Relaxed structures from a DFT study of an adlayer of cod on Al-terminated θ-CuAl2(001)

They can include metastable forms and reference structures, such as a clean host or a free molecule. Learned potentials proposed many of the starting structures, and made any amorphous part.

A slab (Al64C8Cu24H12), relaxed in rev-vdW-DF2 with the first 48 atoms held:
108
Lattice="12.0884 0 0 0 12.0884 0 0 0 27.5" pbc="T T F"
Al 3.979 0.957 6
Al 10.023 0.957 6
Al 0.957 2.065 6
Al 7.001 2.065 6
Al 5.088 3.979 6
Al 11.132 3.979 6
Al 2.065 5.088 6
Al 8.11 5.088 6
Al 3.979 7.001 6
Al 10.023 7.001 6
Al 0.957 8.11 6
Al 7.001 8.11 6
Al 5.088 10.023 6
Al 11.132 10.023 6
Al 2.065 11.132 6
Al 8.11 11.132 6
Cu 0 0 7.218
Cu 6.044 0 7.218
Cu 3.022 3.022 7.218
Cu 9.066 3.022 7.218
Cu 0 6.044 7.218
Cu 6.044 6.044 7.218
Cu 3.022 9.066 7.218
Cu 9.066 9.066 7.218
Al 2.065 0.957 8.435
Al 8.11 0.957 8.435
Al 5.088 2.065 8.435
Al 11.132 2.065 8.435
Al 0.957 3.979 8.435
Al 7.001 3.979 8.435
Al 3.979 5.088 8.435
Al 10.023 5.088 8.435
Al 2.065 7.001 8.435
Al 8.11 7.001 8.435
Al 5.088 8.11 8.435
Al 11.132 8.11 8.435
Al 0.957 10.023 8.435
Al 7.001 10.023 8.435
Al 3.979 11.132 8.435
Al 10.023 11.132 8.435
Cu 0 0 9.653
Cu 6.044 0 9.653
Cu 3.022 3.022 9.653
Cu 9.066 3.022 9.653
Cu 0 6.044 9.653
Cu 6.044 6.044 9.653
Cu 3.022 9.066 9.653
Cu 9.066 9.066 9.653
Al 3.971 0.94 10.806
Al 7.023 2.043 10.819
Al 0.957 2.084 10.815
Al 5.125 3.943 10.815
Al 11.149 3.979 10.815
Al 2.079 5.102 10.809
Al 8.127 5.094 10.808
Al 3.966 6.986 10.809
Al 10.006 6.994 10.809
Al 0.92 8.145 10.814
Al 6.986 8.11 10.818
Al 5.089 10.005 10.816
Al 11.107 10.047 10.82
Al 2.075 11.15 10.804
Al 9.998 0.93 10.894
Al 8.135 11.157 10.893
Cu 12.084 0.025 12.121
Cu 3.047 3.021 12.119
Cu 9.093 3.013 12.12
Cu 6.05 6.019 12.121
Cu 12.085 6.067 12.12
Cu 3.001 9.067 12.119
Cu 9.042 9.078 12.126
Cu 6.047 12.061 12.119
Al 2.103 0.938 13.108
Al 5.121 2.076 13.09
Al 11.258 2.189 13.059
Al 6.996 3.945 13.098
Al 1.007 4.028 13.139
Al 3.952 5.117 13.091
Al 10.003 5.12 13.111
Al 2.095 6.97 13.091
Al 8.134 6.964 13.11
Al 5.042 8.06 13.138
Al 11.142 8.136 13.097
Al 6.878 9.902 13.064
Al 0.932 10.01 13.086
Al 3.94 11.153 13.107
Al 7.938 1.117 13.269
Al 10.239 10.925 13.309
C 8.565 0.56 15.113
C 9.641 11.531 15.148
H 9.05 1.496 15.451
H 9.178 10.603 15.543
H 6.746 11.547 15.606
H 11.303 0.744 15.661
H 11.678 11.115 15.79
C 7.339 0.307 16.004
H 6.671 1.188 15.957
C 10.885 11.861 15.995
C 7.661 0.004 17.49
C 10.691 11.901 17.531
H 8.134 11.099 17.553
H 10.226 10.948 17.838
H 11.691 11.919 17.992
H 6.709 12.028 18.043
C 8.556 1.044 18.083
C 9.894 0.977 18.056
H 10.468 1.827 18.439
H 8.08 1.948 18.477

A slab (Al64C8Cu24H12), relaxed in rev-vdW-DF2 with the first 48 atoms held:
108
Lattice="12.0884 0 0 0 12.0884 0 0 0 27.5" pbc="T T F"
Al 3.979 0.957 6
Al 10.023 0.957 6
Al 0.957 2.065 6
Al 7.001 2.065 6
Al 5.088 3.979 6
Al 11.132 3.979 6
Al 2.065 5.088 6
Al 8.11 5.088 6
Al 3.979 7.001 6
Al 10.023 7.001 6
Al 0.957 8.11 6
Al 7.001 8.11 6
Al 5.088 10.023 6
Al 11.132 10.023 6
Al 2.065 11.132 6
Al 8.11 11.132 6
Cu 0 0 7.218
Cu 6.044 0 7.218
Cu 3.022 3.022 7.218
Cu 9.066 3.022 7.218
Cu 0 6.044 7.218
Cu 6.044 6.044 7.218
Cu 3.022 9.066 7.218
Cu 9.066 9.066 7.218
Al 2.065 0.957 8.435
Al 8.11 0.957 8.435
Al 5.088 2.065 8.435
Al 11.132 2.065 8.435
Al 0.957 3.979 8.435
Al 7.001 3.979 8.435
Al 3.979 5.088 8.435
Al 10.023 5.088 8.435
Al 2.065 7.001 8.435
Al 8.11 7.001 8.435
Al 5.088 8.11 8.435
Al 11.132 8.11 8.435
Al 0.957 10.023 8.435
Al 7.001 10.023 8.435
Al 3.979 11.132 8.435
Al 10.023 11.132 8.435
Cu 0 0 9.653
Cu 6.044 0 9.653
Cu 3.022 3.022 9.653
Cu 9.066 3.022 9.653
Cu 0 6.044 9.653
Cu 6.044 6.044 9.653
Cu 3.022 9.066 9.653
Cu 9.066 9.066 9.653
Al 3.963 0.946 10.819
Al 10.028 0.944 10.81
Al 0.948 2.075 10.81
Al 6.995 2.092 10.815
Al 5.107 3.991 10.831
Al 11.135 3.978 10.822
Al 2.066 5.11 10.815
Al 8.134 5.134 10.763
Al 3.964 7.003 10.817
Al 0.934 8.104 10.779
Al 5.101 10.003 10.798
Al 11.137 9.99 10.787
Al 8.129 11.154 10.792
Al 10.017 7.041 10.897
Al 7.015 8.099 10.853
Al 2.06 11.12 10.858
Cu 6.045 0.032 12.116
Cu 3.039 3.041 12.13
Cu 9.085 3 12.114
Cu 6.055 6.08 12.147
Cu 2.989 9.071 12.134
Cu 9.055 9.073 12.1
Cu 0.018 12.046 12.135
Cu 12.039 6.061 12.151
Al 9.841 5.171 12.989
Al 0.724 9.761 13.03
Al 2.111 0.935 13.102
Al 8.162 0.91 13.091
Al 11.189 2.068 13.099
Al 5.184 2.171 13.078
Al 0.929 3.954 13.1
Al 7.057 4.034 13.13
Al 3.908 5.176 13.085
Al 2.01 7.013 13.138
Al 5.098 8.183 13.091
Al 6.97 10.043 13.072
Al 10.01 11.126 13.099
Al 3.964 11.162 13.105
Al 7.962 7.173 13.424
Al 10.854 7.941 13.545
C 8.485 7.506 15.374
C 10.007 7.745 15.412
H 7.959 8.447 15.629
H 10.13 9.901 15.731
H 10.49 6.84 15.827
H 6.908 6.146 15.987
H 8.533 5.453 16.065
C 10.447 8.964 16.237
C 7.955 6.376 16.267
H 11.552 9.001 16.274
H 8.807 9.204 17.636
C 9.891 9.011 17.684
C 7.965 6.653 17.793
H 7.436 7.606 17.965
H 10.347 9.869 18.205
H 7.361 5.871 18.283
C 9.328 6.686 18.428
C 10.16 7.737 18.419
H 9.654 5.768 18.927
H 11.139 7.637 18.901

A slab (Al64C8Cu24H12), relaxed in rev-vdW-DF2 with the first 48 atoms held:
108
Lattice="12.0884 0 0 0 12.0884 0 0 0 27.5" pbc="T T F"
Al 3.979 0.957 6
Al 10.023 0.957 6
Al 0.957 2.065 6
Al 7.001 2.065 6
Al 5.088 3.979 6
Al 11.132 3.979 6
Al 2.065 5.088 6
Al 8.11 5.088 6
Al 3.979 7.001 6
Al 10.023 7.001 6
Al 0.957 8.11 6
Al 7.001 8.11 6
Al 5.088 10.023 6
Al 11.132 10.023 6
Al 2.065 11.132 6
Al 8.11 11.132 6
Cu 0 0 7.218
Cu 6.044 0 7.218
Cu 3.022 3.022 7.218
Cu 9.066 3.022 7.218
Cu 0 6.044 7.218
Cu 6.044 6.044 7.218
Cu 3.022 9.066 7.218
Cu 9.066 9.066 7.218
Al 2.065 0.957 8.435
Al 8.11 0.957 8.435
Al 5.088 2.065 8.435
Al 11.132 2.065 8.435
Al 0.957 3.979 8.435
Al 7.001 3.979 8.435
Al 3.979 5.088 8.435
Al 10.023 5.088 8.435
Al 2.065 7.001 8.435
Al 8.11 7.001 8.435
Al 5.088 8.11 8.435
Al 11.132 8.11 8.435
Al 0.957 10.023 8.435
Al 7.001 10.023 8.435
Al 3.979 11.132 8.435
Al 10.023 11.132 8.435
Cu 0 0 9.653
Cu 6.044 0 9.653
Cu 3.022 3.022 9.653
Cu 9.066 3.022 9.653
Cu 0 6.044 9.653
Cu 6.044 6.044 9.653
Cu 3.022 9.066 9.653
Cu 9.066 9.066 9.653
Al 3.932 0.933 10.763
Al 10.002 0.937 10.793
Al 6.975 2.071 10.816
Al 5.076 3.96 10.831
Al 11.153 3.964 10.798
Al 2.063 5.102 10.818
Al 8.121 5.104 10.818
Al 3.957 7 10.814
Al 0.963 8.132 10.778
Al 6.992 8.119 10.809
Al 5.089 10.02 10.823
Al 11.165 10.018 10.785
Al 8.123 11.127 10.81
Al 0.969 2.05 10.855
Al 10.036 7.007 10.859
Al 2.025 11.137 10.895
Cu 12.085 0.01 12.101
Cu 2.988 3.011 12.148
Cu 9.037 3.021 12.116
Cu 6.027 6.028 12.129
Cu 12.084 6.078 12.135
Cu 9.111 9.049 12.136
Cu 6.067 12.07 12.115
Cu 3.007 9.116 12.152
Al 11.402 8.35 13.029
Al 3.892 11.317 12.987
Al 8.159 0.903 13.09
Al 5.036 2.013 13.128
Al 11.112 2.094 13.075
Al 6.9 3.885 13.078
Al 0.883 3.967 13.092
Al 9.993 5.102 13.105
Al 3.893 5.157 13.086
Al 8.132 6.955 13.102
Al 2.056 7.054 13.137
Al 5.114 8.137 13.099
Al 7 9.965 13.099
Al 10.033 11.144 13.101
Al 1.89 1.114 13.429
Al 1.136 10.31 13.555
C 1.555 0.578 15.372
C 1.343 11.142 15.433
H 0.596 1.069 15.619
H 2.255 10.655 15.835
H 3.647 0.807 15.931
H 11.308 11.208 15.882
H 12.03 9.609 16.084
H 2.657 2.253 16.178
C 2.652 1.15 16.275
C 0.124 10.687 16.258
C 2.52 0.779 17.776
C 0.211 10.888 17.792
H 2.739 11.793 17.889
H 1.149 10.422 18.14
C 0.128 0.226 18.264
C 1.154 1.087 18.3
H 3.292 1.326 18.342
H 11.479 10.313 18.252
H 11.231 0.572 18.595
H 0.972 2.11 18.65

A slab (Al64C8Cu24H12), relaxed in rev-vdW-DF2 with the first 48 atoms held:
108
Lattice="12.0884 0 0 0 12.0884 0 0 0 27.5" pbc="T T F"
Al 3.979 0.957 6
Al 10.023 0.957 6
Al 0.957 2.065 6
Al 7.001 2.065 6
Al 5.088 3.979 6
Al 11.132 3.979 6
Al 2.065 5.088 6
Al 8.11 5.088 6
Al 3.979 7.001 6
Al 10.023 7.001 6
Al 0.957 8.11 6
Al 7.001 8.11 6
Al 5.088 10.023 6
Al 11.132 10.023 6
Al 2.065 11.132 6
Al 8.11 11.132 6
Cu 0 0 7.218
Cu 6.044 0 7.218
Cu 3.022 3.022 7.218
Cu 9.066 3.022 7.218
Cu 0 6.044 7.218
Cu 6.044 6.044 7.218
Cu 3.022 9.066 7.218
Cu 9.066 9.066 7.218
Al 2.065 0.957 8.435
Al 8.11 0.957 8.435
Al 5.088 2.065 8.435
Al 11.132 2.065 8.435
Al 0.957 3.979 8.435
Al 7.001 3.979 8.435
Al 3.979 5.088 8.435
Al 10.023 5.088 8.435
Al 2.065 7.001 8.435
Al 8.11 7.001 8.435
Al 5.088 8.11 8.435
Al 11.132 8.11 8.435
Al 0.957 10.023 8.435
Al 7.001 10.023 8.435
Al 3.979 11.132 8.435
Al 10.023 11.132 8.435
Cu 0 0 9.653
Cu 6.044 0 9.653
Cu 3.022 3.022 9.653
Cu 9.066 3.022 9.653
Cu 0 6.044 9.653
Cu 6.044 6.044 9.653
Cu 3.022 9.066 9.653
Cu 9.066 9.066 9.653
Al 10.02 0.937 10.819
Al 4.007 0.983 10.825
Al 0.949 2.083 10.808
Al 11.138 3.961 10.812
Al 2.063 5.1 10.818
Al 8.091 5.07 10.816
Al 3.957 6.998 10.811
Al 9.987 6.967 10.817
Al 0.942 8.122 10.81
Al 6.984 8.115 10.806
Al 5.105 10.011 10.803
Al 11.144 10.007 10.81
Al 8.124 11.129 10.82
Al 2.104 11.169 10.812
Al 6.974 2.083 10.885
Al 5.111 3.952 10.892
Cu 6.063 0 12.123
Cu 3.036 3.039 12.135
Cu 9.064 2.99 12.125
Cu 6.014 6.038 12.107
Cu 12.059 6.038 12.12
Cu 9.06 9.038 12.121
Cu 3.023 9.079 12.118
Cu 0.018 12.085 12.119
Al 8.223 0.835 13.07
Al 2.075 0.935 13.092
Al 11.177 2.087 13.108
Al 0.924 3.962 13.113
Al 9.974 5.099 13.093
Al 3.849 5.211 13.062
Al 2.007 7.046 13.143
Al 8.103 6.961 13.101
Al 5.105 8.13 13.113
Al 11.159 8.137 13.092
Al 0.927 9.989 13.092
Al 6.975 9.977 13.109
Al 3.963 11.133 13.091
Al 10.061 11.083 13.136
Al 7.106 4.06 13.197
Al 4.795 1.76 13.368
C 6.351 3.649 15.022
C 5.535 2.347 15.149
H 5.622 4.485 15.104
H 6.239 1.524 15.395
H 8.436 3.933 15.709
H 3.604 3.041 15.877
C 7.418 3.847 16.135
C 4.43 2.386 16.218
H 3.997 1.374 16.307
H 7.367 5.99 16.351
H 7.455 2.949 16.77
C 7.17 5.101 16.983
C 4.863 2.861 17.634
C 5.796 5.271 17.572
C 4.848 4.356 17.824
H 7.928 5.157 17.787
H 5.538 6.311 17.803
H 5.843 2.427 17.882
H 3.902 4.746 18.218
H 4.151 2.431 18.357

A slab (Al64C8Cu24H12), relaxed in rev-vdW-DF2 with the first 48 atoms held:
108
Lattice="12.0884 0 0 0 12.0884 0 0 0 27.5" pbc="T T F"
Al 3.979 0.957 6
Al 10.023 0.957 6
Al 0.957 2.065 6
Al 7.001 2.065 6
Al 5.088 3.979 6
Al 11.132 3.979 6
Al 2.065 5.088 6
Al 8.11 5.088 6
Al 3.979 7.001 6
Al 10.023 7.001 6
Al 0.957 8.11 6
Al 7.001 8.11 6
Al 5.088 10.023 6
Al 11.132 10.023 6
Al 2.065 11.132 6
Al 8.11 11.132 6
Cu 0 0 7.218
Cu 6.044 0 7.218
Cu 3.022 3.022 7.218
Cu 9.066 3.022 7.218
Cu 0 6.044 7.218
Cu 6.044 6.044 7.218
Cu 3.022 9.066 7.218
Cu 9.066 9.066 7.218
Al 2.065 0.957 8.435
Al 8.11 0.957 8.435
Al 5.088 2.065 8.435
Al 11.132 2.065 8.435
Al 0.957 3.979 8.435
Al 7.001 3.979 8.435
Al 3.979 5.088 8.435
Al 10.023 5.088 8.435
Al 2.065 7.001 8.435
Al 8.11 7.001 8.435
Al 5.088 8.11 8.435
Al 11.132 8.11 8.435
Al 0.957 10.023 8.435
Al 7.001 10.023 8.435
Al 3.979 11.132 8.435
Al 10.023 11.132 8.435
Cu 0 0 9.653
Cu 6.044 0 9.653
Cu 3.022 3.022 9.653
Cu 9.066 3.022 9.653
Cu 0 6.044 9.653
Cu 6.044 6.044 9.653
Cu 3.022 9.066 9.653
Cu 9.066 9.066 9.653
Al 3.943 0.923 10.817
Al 10.002 0.954 10.811
Al 0.94 2.071 10.806
Al 6.986 2.078 10.81
Al 5.1 3.963 10.811
Al 11.149 3.968 10.805
Al 2.078 5.086 10.82
Al 8.148 5.125 10.812
Al 3.975 6.981 10.818
Al 10.051 7.028 10.826
Al 6.993 8.128 10.806
Al 5.094 10.006 10.811
Al 2.048 11.116 10.816
Al 8.107 11.145 10.818
Al 0.93 8.127 10.883
Al 11.155 9.995 10.891
Cu 3.014 2.995 12.121
Cu 9.068 3.035 12.119
Cu 0.017 6.049 12.126
Cu 6.061 6.04 12.119
Cu 3.023 9.034 12.123
Cu 9.078 9.085 12.134
Cu 6.015 12.083 12.12
Cu 12.059 12.081 12.107
Al 2.06 0.915 13.1
Al 8.052 1.002 13.143
Al 5.114 2.094 13.093
Al 11.15 2.086 13.113
Al 0.929 3.934 13.11
Al 6.971 3.945 13.092
Al 4.014 5.04 13.136
Al 10.004 5.09 13.091
Al 2.177 6.882 13.071
Al 8.114 6.981 13.093
Al 5.133 8.13 13.108
Al 6.967 10.007 13.113
Al 3.93 11.143 13.093
Al 9.893 11.254 13.061
Al 1.058 10.093 13.188
Al 10.826 7.803 13.377
C 0.318 9.684 15.02
H 11.698 10.535 15.113
C 11.559 8.402 15.156
H 0.154 7.566 15.42
H 2.418 9.899 15.687
H 9.653 9.172 15.871
C 1.4 9.852 16.122
C 10.454 8.49 16.22
H 9.983 7.495 16.318
H 1.422 11.997 16.326
H 1.411 8.957 16.763
C 1.201 11.118 16.964
C 10.904 8.96 17.633
C 11.926 11.335 17.563
H 11.708 0.295 17.798
C 10.946 10.456 17.819
H 1.967 11.153 17.762
H 11.867 8.49 17.883
H 10.019 10.88 18.221
H 10.177 8.561 18.359

A slab (Al64C16Cu24H24), relaxed in rev-vdW-DF2 with the first 48 atoms held:
128
Lattice="12.0884 0 0 0 12.0884 0 0 0 27.5" pbc="T T F"
Al 3.979 0.957 6
Al 10.023 0.957 6
Al 0.957 2.065 6
Al 7.001 2.065 6
Al 5.088 3.979 6
Al 11.132 3.979 6
Al 2.065 5.088 6
Al 8.11 5.088 6
Al 3.979 7.001 6
Al 10.023 7.001 6
Al 0.957 8.11 6
Al 7.001 8.11 6
Al 5.088 10.023 6
Al 11.132 10.023 6
Al 2.065 11.132 6
Al 8.11 11.132 6
Cu 0 0 7.218
Cu 6.044 0 7.218
Cu 3.022 3.022 7.218
Cu 9.066 3.022 7.218
Cu 0 6.044 7.218
Cu 6.044 6.044 7.218
Cu 3.022 9.066 7.218
Cu 9.066 9.066 7.218
Al 2.065 0.957 8.435
Al 8.11 0.957 8.435
Al 5.088 2.065 8.435
Al 11.132 2.065 8.435
Al 0.957 3.979 8.435
Al 7.001 3.979 8.435
Al 3.979 5.088 8.435
Al 10.023 5.088 8.435
Al 2.065 7.001 8.435
Al 8.11 7.001 8.435
Al 5.088 8.11 8.435
Al 11.132 8.11 8.435
Al 0.957 10.023 8.435
Al 7.001 10.023 8.435
Al 3.979 11.132 8.435
Al 10.023 11.132 8.435
Cu 0 0 9.653
Cu 6.044 0 9.653
Cu 3.022 3.022 9.653
Cu 9.066 3.022 9.653
Cu 0 6.044 9.653
Cu 6.044 6.044 9.653
Cu 3.022 9.066 9.653
Cu 9.066 9.066 9.653
Al 3.967 0.936 10.802
Al 7.02 2.033 10.819
Al 0.931 2.106 10.814
Al 5.111 3.936 10.812
Al 11.116 4.008 10.818
Al 2.077 5.107 10.8
Al 3.965 6.982 10.799
Al 7.02 8.078 10.823
Al 0.93 8.156 10.814
Al 5.112 9.983 10.815
Al 11.111 10.057 10.824
Al 2.072 11.151 10.805
Al 9.989 0.937 10.877
Al 8.141 5.114 10.871
Al 9.992 6.981 10.871
Al 8.14 11.155 10.873
Cu 12.07 0.047 12.117
Cu 3.019 3.021 12.115
Cu 9.06 3.026 12.118
Cu 6.05 6.009 12.114
Cu 12.083 6.093 12.112
Cu 3.017 9.073 12.117
Cu 9.059 9.059 12.12
Cu 6.058 12.052 12.119
Al 6.891 3.881 13.038
Al 11.224 8.226 13.05
Al 2.093 0.936 13.1
Al 5.042 2.011 13.126
Al 11.223 2.19 13.053
Al 0.985 4.037 13.115
Al 3.939 5.11 13.095
Al 2.101 6.982 13.096
Al 5.041 8.06 13.117
Al 6.898 9.925 13.052
Al 0.979 10.085 13.128
Al 3.942 11.159 13.098
Al 10.176 4.966 13.24
Al 7.862 1.193 13.329
Al 7.848 7.234 13.336
Al 10.171 10.983 13.263
C 9.573 5.506 15.1
C 9.607 11.612 15.109
C 8.465 0.57 15.16
C 8.48 6.604 15.152
H 10.536 0.029 15.442
H 9.127 4.55 15.439
H 7.546 0.076 15.539
H 6.66 5.46 15.542
H 8.95 7.519 15.557
H 8.544 9.775 15.603
H 9.71 2.263 15.703
H 11.632 5.097 15.685
H 11.2 6.805 15.73
H 7.978 2.575 15.84
H 10.278 9.721 15.937
C 8.754 1.808 16.032
C 10.816 5.792 15.966
C 7.26 6.26 16.022
C 9.387 10.376 15.997
H 6.594 7.143 16.074
H 8.084 4.81 17.41
C 10.631 5.663 17.498
C 7.59 5.794 17.463
C 9.091 10.677 17.489
C 8.804 1.597 17.566
H 8.085 11.121 17.565
H 10.195 4.669 17.702
H 7.869 1.094 17.87
H 8.784 2.592 18.042
H 6.642 5.648 18.006
H 11.633 5.659 17.958
H 9.059 9.717 18.028
C 9.999 0.84 18.076
C 9.805 6.741 18.147
C 10.111 11.593 18.084
C 8.466 6.776 18.174
H 10.83 1.44 18.461
H 11.031 11.139 18.465
H 10.36 7.553 18.63
H 7.967 7.617 18.669

A slab (Al64C16Cu24H24), relaxed in rev-vdW-DF2 with the first 48 atoms held:
128
Lattice="12.0884 0 0 0 12.0884 0 0 0 27.5" pbc="T T F"
Al 3.979 0.957 6
Al 10.023 0.957 6
Al 0.957 2.065 6
Al 7.001 2.065 6
Al 5.088 3.979 6
Al 11.132 3.979 6
Al 2.065 5.088 6
Al 8.11 5.088 6
Al 3.979 7.001 6
Al 10.023 7.001 6
Al 0.957 8.11 6
Al 7.001 8.11 6
Al 5.088 10.023 6
Al 11.132 10.023 6
Al 2.065 11.132 6
Al 8.11 11.132 6
Cu 0 0 7.218
Cu 6.044 0 7.218
Cu 3.022 3.022 7.218
Cu 9.066 3.022 7.218
Cu 0 6.044 7.218
Cu 6.044 6.044 7.218
Cu 3.022 9.066 7.218
Cu 9.066 9.066 7.218
Al 2.065 0.957 8.435
Al 8.11 0.957 8.435
Al 5.088 2.065 8.435
Al 11.132 2.065 8.435
Al 0.957 3.979 8.435
Al 7.001 3.979 8.435
Al 3.979 5.088 8.435
Al 10.023 5.088 8.435
Al 2.065 7.001 8.435
Al 8.11 7.001 8.435
Al 5.088 8.11 8.435
Al 11.132 8.11 8.435
Al 0.957 10.023 8.435
Al 7.001 10.023 8.435
Al 3.979 11.132 8.435
Al 10.023 11.132 8.435
Cu 0 0 9.653
Cu 6.044 0 9.653
Cu 3.022 3.022 9.653
Cu 9.066 3.022 9.653
Cu 0 6.044 9.653
Cu 6.044 6.044 9.653
Cu 3.022 9.066 9.653
Cu 9.066 9.066 9.653
Al 3.972 0.937 10.803
Al 7.02 2.034 10.824
Al 0.933 2.105 10.811
Al 5.117 3.936 10.815
Al 11.112 4.01 10.822
Al 2.081 5.108 10.798
Al 3.973 6.981 10.803
Al 0.933 8.148 10.812
Al 7.02 8.079 10.824
Al 5.117 9.98 10.815
Al 11.113 10.054 10.821
Al 2.081 11.152 10.798
Al 9.993 0.93 10.869
Al 8.142 5.103 10.87
Al 9.993 6.974 10.869
Al 8.141 11.148 10.87
Cu 12.081 0.026 12.118
Cu 3.033 3.017 12.114
Cu 9.079 3.023 12.121
Cu 6.059 5.993 12.116
Cu 12.079 6.069 12.119
Cu 3.032 9.061 12.114
Cu 9.079 9.07 12.12
Cu 6.058 12.037 12.115
Al 11.246 2.147 13.043
Al 11.245 8.194 13.043
Al 2.104 0.932 13.096
Al 5.071 2.005 13.12
Al 6.919 3.852 13.059
Al 1.014 4.019 13.113
Al 3.948 5.109 13.096
Al 2.104 6.976 13.096
Al 5.071 8.049 13.12
Al 6.919 9.895 13.058
Al 1.014 10.064 13.113
Al 3.947 11.152 13.096
Al 8.005 1.04 13.217
Al 8.017 7.076 13.208
Al 10.327 4.8 13.374
Al 10.323 10.851 13.368
C 8.627 0.52 15.081
C 8.641 6.571 15.075
C 9.703 5.445 15.187
C 9.7 11.493 15.183
H 9.108 1.47 15.391
H 9.135 7.518 15.372
H 9.221 4.537 15.607
H 6.807 5.516 15.609
H 9.23 10.579 15.603
H 6.805 11.525 15.6
H 11.365 0.715 15.664
H 11.386 6.734 15.661
H 6.739 7.265 15.85
H 6.714 1.181 15.863
H 11.709 5.018 15.904
H 11.716 11.091 15.89
C 7.387 0.307 15.964
C 10.934 5.796 16.044
C 7.4 6.384 15.962
C 10.929 11.856 16.039
C 7.685 0.082 17.47
C 7.695 6.175 17.471
H 8.155 5.182 17.605
C 10.712 5.939 17.571
H 8.159 11.182 17.59
C 10.708 11.979 17.567
H 10.22 5.018 17.93
H 10.233 11.046 17.917
H 6.725 0.045 18.01
C 9.909 1.085 18.015
C 8.57 1.154 18.02
H 11.705 5.966 18.05
H 6.735 6.16 18.012
C 8.595 7.242 18.006
C 9.933 7.152 18.004
H 11.701 12.018 18.045
H 10.518 8.016 18.338
H 8.127 8.178 18.333
H 10.48 1.954 18.361
H 8.087 2.078 18.358

A slab (Al64C16Cu24H24), relaxed in rev-vdW-DF2 with the first 48 atoms held:
128
Lattice="12.0884 0 0 0 12.0884 0 0 0 27.5" pbc="T T F"
Al 3.979 0.957 6
Al 10.023 0.957 6
Al 0.957 2.065 6
Al 7.001 2.065 6
Al 5.088 3.979 6
Al 11.132 3.979 6
Al 2.065 5.088 6
Al 8.11 5.088 6
Al 3.979 7.001 6
Al 10.023 7.001 6
Al 0.957 8.11 6
Al 7.001 8.11 6
Al 5.088 10.023 6
Al 11.132 10.023 6
Al 2.065 11.132 6
Al 8.11 11.132 6
Cu 0 0 7.218
Cu 6.044 0 7.218
Cu 3.022 3.022 7.218
Cu 9.066 3.022 7.218
Cu 0 6.044 7.218
Cu 6.044 6.044 7.218
Cu 3.022 9.066 7.218
Cu 9.066 9.066 7.218
Al 2.065 0.957 8.435
Al 8.11 0.957 8.435
Al 5.088 2.065 8.435
Al 11.132 2.065 8.435
Al 0.957 3.979 8.435
Al 7.001 3.979 8.435
Al 3.979 5.088 8.435
Al 10.023 5.088 8.435
Al 2.065 7.001 8.435
Al 8.11 7.001 8.435
Al 5.088 8.11 8.435
Al 11.132 8.11 8.435
Al 0.957 10.023 8.435
Al 7.001 10.023 8.435
Al 3.979 11.132 8.435
Al 10.023 11.132 8.435
Cu 0 0 9.653
Cu 6.044 0 9.653
Cu 3.022 3.022 9.653
Cu 9.066 3.022 9.653
Cu 0 6.044 9.653
Cu 6.044 6.044 9.653
Cu 3.022 9.066 9.653
Cu 9.066 9.066 9.653
Al 3.964 0.954 10.803
Al 0.899 2.095 10.777
Al 6.999 2.056 10.825
Al 5.094 3.963 10.81
Al 11.09 3.996 10.813
Al 2.056 5.092 10.838
Al 3.971 6.982 10.814
Al 0.943 8.124 10.8
Al 7.04 8.098 10.834
Al 5.134 9.991 10.816
Al 2.084 11.152 10.794
Al 8.161 11.152 10.751
Al 10.053 0.959 10.882
Al 8.144 5.098 10.879
Al 10.009 6.971 10.878
Al 11.126 10.052 10.855
Cu 12.084 0.02 12.105
Cu 2.99 3.035 12.12
Cu 6.063 6.035 12.122
Cu 12.072 6.011 12.139
Cu 3.065 9.061 12.117
Cu 9.132 9.078 12.139
Cu 6.027 12.069 12.109
Cu 9.057 2.987 12.155
Al 8.195 0.75 12.985
Al 0.797 3.75 13.025
Al 2.059 0.95 13.096
Al 5.038 2.036 13.131
Al 6.889 3.865 13.065
Al 3.945 5.129 13.106
Al 2.088 6.987 13.114
Al 5.197 8.185 13.071
Al 11.287 8.185 13.054
Al 1.026 10.059 13.106
Al 7.084 10.054 13.13
Al 3.927 11.183 13.08
Al 8.069 7.061 13.2
Al 10.339 4.691 13.412
Al 10.947 1.805 13.531
Al 10.23 10.975 13.464
C 8.671 6.538 15.072
C 9.726 5.41 15.2
C 10.674 1.005 15.406
H 9.165 7.483 15.376
C 10.466 11.566 15.414
H 9.241 4.516 15.646
H 6.821 5.497 15.585
H 9.73 1.48 15.738
H 11.391 6.724 15.668
H 11.397 11.065 15.746
H 6.769 7.244 15.841
H 0.705 1.178 15.897
H 11.75 5.016 15.899
C 7.421 6.355 15.948
H 8.362 11.576 15.937
C 10.959 5.777 16.049
H 9.118 9.979 16.037
C 11.815 1.515 16.298
H 11.839 2.621 16.262
C 9.286 11.053 16.256
C 7.71 6.128 17.455
H 8.169 5.133 17.58
C 10.738 5.904 17.576
C 11.735 1.067 17.782
C 9.423 11.183 17.795
H 11.951 12.075 17.833
H 10.256 4.974 17.927
H 6.747 6.106 17.992
C 9.944 7.105 18.017
C 8.607 7.189 18.009
H 11.73 5.938 18.056
H 10.369 10.697 18.092
C 9.361 0.498 18.334
H 0.443 1.581 18.346
H 8.133 8.118 18.343
H 8.614 10.59 18.254
C 10.391 1.355 18.372
H 10.52 7.969 18.366
H 8.39 0.83 18.719
H 10.228 2.36 18.779
